Relaxed structures: P4mm BaTiO3(210) on R-3m RbHoSe2(10-14)

1 cell of BaTiO3(210) on 1 of RbHoSe2(10-14), with [001] along [1-210]; the film is strained by +4.1% and +3.4% in the plane and −1.6% along its normal. The learned potential PET-MAD placed the film on the substrate, for up to three pairs of terminations. DFT then relaxed up to 6 Å on each side of the interface, with the rest of the substrate held and the rest of the film rigid, and the same atoms of each slab alone.

The interface (11 Ba, 6 Ho, 33 O, 6 Rb, 12 Se and 11 Ti atoms), relaxed in r2SCAN+rVV10:
79
Lattice="4.1762 0 0 0 9.2543 0 0 0 50.4" pbc="T T F"
Se 0.002 2.468 7.022
Rb 2.094 8.978 7.011
Ho 2.086 4.283 7.508
Se 0 6.285 7.471
Rb 0.001 1.654 10.337
Se 2.087 4.351 10.268
Ho 4.174 6.362 10.354
Se 2.087 8.289 10.563
Se 0 6.275 13.265
Rb 2.088 3.6 13.485
Ho 2.088 8.228 13.485
Se 0 0.926 13.705
Se 2.088 8.159 16.352
Ho 0 0.858 16.572
Rb 0 5.485 16.572
Se 2.088 2.811 16.792
Se 0.001 0.826 19.481
Ho 2.09 2.751 19.616
Se 4.175 4.721 19.765
Rb 2.089 7.451 19.805
Se 2.091 2.731 22.517
Ho 0.021 4.633 22.573
Se 2.097 6.407 23.148
Rb 0.002 0.307 23.348
O 4.105 4.236 24.785
Ti 2.238 4.034 25.13
O 2.081 8.912 25.152
Ba 0.092 7.088 25.846
O 2.141 2.461 25.933
O 2.084 5.169 26.543
Ti 2.279 0.485 26.663
O 4.103 0.516 26.825
Ba 0.111 3.235 27.665
O 2.105 7.856 27.656
O 4.094 6.057 28.435
Ti 2.284 6.117 28.538
O 2.057 1.512 28.568
O 2.114 4.261 29.323
Ba 0.124 8.878 29.359
Ti 2.284 2.334 30.242
O 4.1 2.332 30.242
O 2.085 6.959 30.244
O 2.12 0.481 31.12
Ba 0.119 5.109 31.116
O 2.085 3.257 31.994
Ti 2.284 7.887 31.992
O 4.1 7.884 31.992
Ba 0.119 1.408 32.866
O 2.12 6.034 32.87
Ti 2.284 4.185 33.742
O 4.1 4.183 33.742
O 2.085 8.81 33.744
O 2.12 2.332 34.62
Ba 0.119 6.96 34.616
Ti 2.284 0.484 35.492
O 4.1 0.481 35.493
O 2.085 5.108 35.494
Ba 0.119 3.259 36.366
O 2.12 7.884 36.371
O 2.085 1.406 37.245
Ti 2.284 6.036 37.243
O 4.1 6.034 37.243
O 2.12 4.183 38.121
Ba 0.119 8.811 38.117
Ti 2.307 2.322 38.963
O 4.088 2.305 38.997
O 2.068 6.901 38.981
Ba 0.127 5.152 39.814
O 2.093 0.465 39.877
O 2.063 3.207 40.67
O 4.097 7.891 40.732
Ti 2.238 8.035 40.753
O 2.069 6.031 41.821
Ba 0.176 1.445 41.988
Ti 2.275 4.066 42.291
O 4.121 4.314 42.414
O 2.05 8.637 42.463
Ba 0.047 6.896 43.114
O 2.072 2.686 43.338

The slab of R-3m RbHoSe2(10-14) alone (6 Ho, 6 Rb and 12 Se atoms), relaxed in r2SCAN+rVV10:
24
Lattice="4.1762 0 0 0 9.2543 0 0 0 30.24" pbc="T T F"
Se 0.002 2.468 7.109
Rb 2.094 8.978 7.098
Ho 2.086 4.283 7.596
Se 0 6.285 7.558
Rb 0.001 1.654 10.425
Se 2.087 4.351 10.356
Ho 4.174 6.362 10.442
Se 2.087 8.289 10.65
Se 0 6.275 13.352
Rb 2.088 3.6 13.573
Ho 2.088 8.228 13.573
Se 0 0.926 13.793
Se 2.088 8.159 16.439
Ho 0 0.858 16.659
Rb 0 5.485 16.659
Se 2.088 2.811 16.88
Se 0 0.796 19.56
Ho 2.089 2.711 19.76
Rb 2.089 7.414 19.777
Se 0 4.702 19.856
Se 2.088 2.79 22.632
Ho 0 4.773 22.581
Rb 4.176 0.088 23.116
Se 2.087 6.574 23.076

The strained slab of P4mm BaTiO3(210) alone (11 Ba, 33 O and 11 Ti atoms), relaxed in r2SCAN+rVV10:
55
Lattice="4.1762 0 0 0 9.2543 0 0 0 32" pbc="T T F"
O 3.99 4.345 6.706
Ti 2.253 4.052 7.129
O 2.133 8.735 7.134
O 2.144 2.445 7.848
Ba 0.077 7.186 7.77
Ti 2.29 0.485 8.544
O 2.047 5.188 8.491
O 4.104 0.502 8.761
Ba 0.117 3.226 9.64
O 2.1 7.846 9.618
O 4.09 6.058 10.374
O 2.069 1.505 10.503
Ti 2.281 6.138 10.487
O 2.113 4.244 11.265
Ba 0.125 8.887 11.302
Ti 2.284 2.334 12.188
O 4.1 2.331 12.189
O 2.086 6.958 12.19
O 2.12 0.48 13.066
Ba 0.12 5.109 13.062
O 2.086 3.257 13.941
Ti 2.284 7.886 13.938
O 4.1 7.884 13.939
Ba 0.12 1.407 14.813
O 2.12 6.033 14.817
Ti 2.284 4.185 15.689
O 4.1 4.182 15.689
O 2.086 8.809 15.691
O 2.12 2.331 16.567
Ba 0.12 6.96 16.563
Ti 2.284 0.483 17.439
O 4.1 0.48 17.439
O 2.086 5.107 17.441
Ba 0.12 3.258 18.313
O 2.12 7.884 18.317
O 2.086 1.406 19.191
Ti 2.284 6.035 19.189
O 4.1 6.033 19.189
O 2.12 4.182 20.067
Ba 0.12 8.81 20.063
Ti 2.308 2.321 20.91
O 4.089 2.304 20.943
O 2.069 6.9 20.928
O 2.094 0.465 21.824
Ba 0.127 5.151 21.761
O 2.063 3.206 22.617
O 4.097 7.89 22.679
Ti 2.239 8.034 22.7
O 2.07 6.03 23.768
Ba 0.177 1.444 23.934
Ti 2.276 4.065 24.238
O 4.122 4.313 24.361
O 2.05 8.637 24.41
Ba 0.048 6.895 25.06
O 2.073 2.685 25.285

The interface (11 Ba, 6 Ho, 33 O, 6 Rb, 12 Se and 11 Ti atoms), relaxed in r2SCAN+rVV10:
79
Lattice="4.1762 0 0 0 9.2543 0 0 0 50.4" pbc="T T F"
Se 0.002 2.468 6.79
Rb 2.094 8.978 6.779
Se 0 6.285 7.239
Ho 2.086 4.283 7.277
Se 2.087 4.351 10.037
Rb 0.001 1.654 10.106
Ho 4.174 6.362 10.123
Se 2.087 8.289 10.331
Se 0 6.275 13.033
Rb 2.088 3.6 13.254
Ho 2.088 8.228 13.254
Se 0 0.926 13.474
Se 2.088 8.159 16.12
Ho 0 0.858 16.34
Rb 0 5.485 16.34
Se 2.088 2.811 16.561
Se 0 0.792 19.167
Rb 2.089 7.308 19.422
Ho 2.088 2.763 19.458
Se 0 4.67 19.704
Rb 0.015 9.181 22.201
Se 2.088 2.613 22.395
Ho 0.002 4.686 22.699
Se 2.098 6.66 22.877
O 4.148 4.529 24.806
Ba 2.148 0.43 25.187
O 0.018 8.008 25.927
O 2.037 3.122 26.029
Ti 0.232 3.238 26.094
Ba 2.275 5.959 26.242
O 4.175 1.397 26.539
O 4.175 4.217 27.621
Ti 0.185 8.577 27.633
O 2.046 8.769 27.657
O 0.047 6.923 28.499
Ba 2.246 2.222 28.556
O 0.014 0.5 29.39
Ti 0.253 5.036 29.405
O 2.034 5.06 29.36
O 0.074 3.232 30.231
Ba 2.237 7.807 30.234
Ti 0.227 1.313 31.116
O 2.043 1.31 31.116
O 0.028 5.937 31.118
Ba 2.239 4.088 31.99
O 0.063 8.714 31.994
O 0.028 2.236 32.868
Ti 0.227 6.865 32.866
O 2.043 6.863 32.867
Ba 2.239 0.386 33.74
O 0.063 5.012 33.744
Ti 0.227 3.164 34.617
O 2.043 3.161 34.617
O 0.028 7.788 34.618
O 0.063 1.31 35.495
Ba 2.239 5.939 35.491
O 0.028 4.087 36.369
Ti 0.227 8.716 36.367
O 2.043 8.714 36.367
Ba 2.239 2.237 37.241
O 0.063 6.863 37.245
O 0.028 0.385 38.119
Ti 0.227 5.014 38.117
O 2.043 5.012 38.117
O 0.054 3.099 39.036
Ba 2.248 7.72 39.013
Ti 0.225 1.209 39.828
O 0.009 5.84 39.801
O 2.029 1.287 39.934
Ba 2.239 4.135 40.672
O 0.041 8.755 40.695
O 2.047 6.852 41.557
O 4.168 2.16 41.819
Ti 0.233 6.877 41.774
O 0.089 4.908 42.463
Ba 2.204 0.171 42.559
Ti 0.194 3.303 43.176
O 0.077 7.875 43.19
O 1.942 3.023 43.593

The strained slab of P4mm BaTiO3(210) alone (11 Ba, 33 O and 11 Ti atoms), relaxed in r2SCAN+rVV10:
55
Lattice="4.1762 0 0 0 9.2543 0 0 0 32" pbc="T T F"
O 0.009 4.641 6.705
Ba 2.165 0.439 6.92
O 2.065 3.007 7.637
O 0.014 7.958 7.562
Ti 0.209 3.268 7.755
Ba 2.295 5.887 8.1
O 0.012 1.295 8.245
Ti 0.179 8.576 9.267
O 2.05 8.722 9.301
O 0.017 4.123 9.371
Ba 2.239 2.194 10.229
O 0.038 6.895 10.152
O 2.041 5.048 11.035
O 0.018 0.466 11.071
Ti 0.252 5.008 11.105
O 0.077 3.21 11.941
Ba 2.238 7.799 11.909
Ti 0.226 1.293 12.8
O 2.042 1.29 12.801
O 0.028 5.917 12.802
Ba 2.238 4.068 13.675
O 0.062 8.694 13.678
O 0.028 2.215 14.553
Ti 0.226 6.845 14.55
O 2.042 6.843 14.551
Ba 2.238 0.366 15.425
O 0.062 4.992 15.429
Ti 0.226 3.144 16.301
O 2.042 3.141 16.301
O 0.028 7.768 16.303
O 0.062 1.29 17.179
Ba 2.238 5.918 17.175
O 0.028 4.066 18.053
Ti 0.226 8.696 18.051
O 2.042 8.694 18.051
Ba 2.238 2.217 18.925
O 0.062 6.843 18.929
O 0.028 0.365 19.803
Ti 0.226 4.994 19.801
O 2.042 4.992 19.802
O 0.054 3.079 20.72
Ba 2.247 7.7 20.697
Ti 0.224 1.189 21.513
O 0.009 5.819 21.485
O 2.028 1.267 21.619
Ba 2.238 4.115 22.356
O 0.04 8.735 22.379
O 2.046 6.832 23.241
O 4.168 2.14 23.503
Ti 0.232 6.857 23.459
O 0.088 4.888 24.147
Ba 2.203 0.15 24.243
Ti 0.193 3.283 24.86
O 0.076 7.855 24.874
O 1.941 3.003 25.277
